Relaxed surfaces of CTi3N4Sc2 (I4/mmm)

Miller indices refer to the conventional cell with roughly a = 3.1 Å, c = 21.8 Å. A slab's termination, or an adsorbate's site, needn't be the most stable one. Unless it was free, the lattice is the bulk crystal's, which may come from another functional.

A (001) slab (1 C, 4 N, 2 Sc and 3 Ti atoms), relaxed in r2SCAN:
10
Lattice="3.0781 0 0 0 3.0781 0 0 0 23.5098" pbc="T T F"
Sc 0 0 7.499
N 1.539 1.539 7.492
N 0 0 9.621
Ti 1.539 1.539 9.666
Ti 0 0 11.755
C 1.539 1.539 11.755
Ti 1.539 1.539 13.843
N 0 0 13.889
Sc 0 0 16.011
N 1.539 1.539 16.018

A (001) slab with H added as an adsorbate (4 C, 1 H, 16 N, 8 Sc and 12 Ti atoms), relaxed in r2SCAN with the first 24 atoms held:
41
Lattice="6.1561 0 0 0 6.1561 0 0 0 23.5098" pbc="T T F"
Sc 0 0 6.249
Sc 3.078 0 6.249
N 1.539 1.539 6.242
N 4.617 1.539 6.242
Sc 0 3.078 6.249
Sc 3.078 3.078 6.249
N 1.539 4.617 6.242
N 4.617 4.617 6.242
N 0 0 8.371
N 3.078 0 8.371
Ti 1.539 1.539 8.416
Ti 4.617 1.539 8.416
N 0 3.078 8.371
N 3.078 3.078 8.371
Ti 1.539 4.617 8.416
Ti 4.617 4.617 8.416
Ti 0 0 10.505
Ti 3.078 0 10.505
C 1.539 1.539 10.505
C 4.617 1.539 10.505
Ti 0 3.078 10.505
Ti 3.078 3.078 10.505
C 1.539 4.617 10.505
C 4.617 4.617 10.505
Ti 1.539 1.539 12.485
Ti 4.617 1.539 12.592
Ti 1.539 4.617 12.592
Ti 4.617 4.617 12.573
N 0.013 0.013 12.655
N 3.065 0.013 12.655
N 0.013 3.065 12.655
N 3.065 3.065 12.655
N 4.617 1.539 14.787
Sc 3.103 3.103 14.766
Sc 6.131 3.103 14.766
N 1.539 4.617 14.787
N 4.617 4.617 14.825
Sc 3.103 6.131 14.766
Sc 6.131 6.131 14.766
N 1.539 1.539 15.198
H 1.539 1.539 16.231

A (001) slab with H added as an adsorbate (4 C, 1 H, 16 N, 8 Sc and 12 Ti atoms), relaxed in r2SCAN with the first 24 atoms held:
41
Lattice="6.1561 0 0 0 6.1561 0 0 0 23.5098" pbc="T T F"
Sc 0 0 6.249
Sc 3.078 0 6.249
N 1.539 1.539 6.242
N 4.617 1.539 6.242
Sc 0 3.078 6.249
Sc 3.078 3.078 6.249
N 1.539 4.617 6.242
N 4.617 4.617 6.242
N 0 0 8.371
N 3.078 0 8.371
Ti 1.539 1.539 8.416
Ti 4.617 1.539 8.416
N 0 3.078 8.371
N 3.078 3.078 8.371
Ti 1.539 4.617 8.416
Ti 4.617 4.617 8.416
Ti 0 0 10.505
Ti 3.078 0 10.505
C 1.539 1.539 10.505
C 4.617 1.539 10.505
Ti 0 3.078 10.505
Ti 3.078 3.078 10.505
C 1.539 4.617 10.505
C 4.617 4.617 10.505
N 3.078 0.017 12.622
Ti 1.498 1.539 12.621
Ti 4.658 1.539 12.621
N 3.078 3.062 12.622
Ti 1.508 4.617 12.636
Ti 4.648 4.617 12.636
N 0 0.004 12.664
N 0 3.074 12.664
N 1.595 4.617 14.624
N 4.561 4.617 14.624
Sc 3.078 0.009 14.735
Sc 3.078 3.069 14.735
N 1.524 1.539 14.778
N 4.633 1.539 14.778
Sc 0 3.134 14.957
Sc 0 6.1 14.957
H 0 4.617 16.522

A (001) slab (4 C, 16 N, 8 Sc and 12 Ti atoms), relaxed in r2SCAN with the first 24 atoms held:
40
Lattice="6.1561 0 0 0 6.1561 0 0 0 23.5098" pbc="T T F"
Sc 0 0 6.249
Sc 3.078 0 6.249
N 1.539 1.539 6.242
N 4.617 1.539 6.242
Sc 0 3.078 6.249
Sc 3.078 3.078 6.249
N 1.539 4.617 6.242
N 4.617 4.617 6.242
N 0 0 8.371
N 3.078 0 8.371
Ti 1.539 1.539 8.416
Ti 4.617 1.539 8.416
N 0 3.078 8.371
N 3.078 3.078 8.371
Ti 1.539 4.617 8.416
Ti 4.617 4.617 8.416
Ti 0 0 10.505
Ti 3.078 0 10.505
C 1.539 1.539 10.505
C 4.617 1.539 10.505
Ti 0 3.078 10.505
Ti 3.078 3.078 10.505
C 1.539 4.617 10.505
C 4.617 4.617 10.505
N 0 0 12.635
N 3.078 0 12.635
Ti 1.539 1.539 12.592
Ti 4.617 1.539 12.593
N 0 3.078 12.635
N 3.078 3.078 12.635
Ti 1.539 4.617 12.593
Ti 4.617 4.617 12.594
Sc 0 0 14.758
Sc 3.078 0 14.758
N 1.539 1.539 14.765
N 4.617 1.539 14.766
Sc 0 3.078 14.758
Sc 3.078 3.078 14.758
N 1.539 4.617 14.766
N 4.617 4.617 14.765
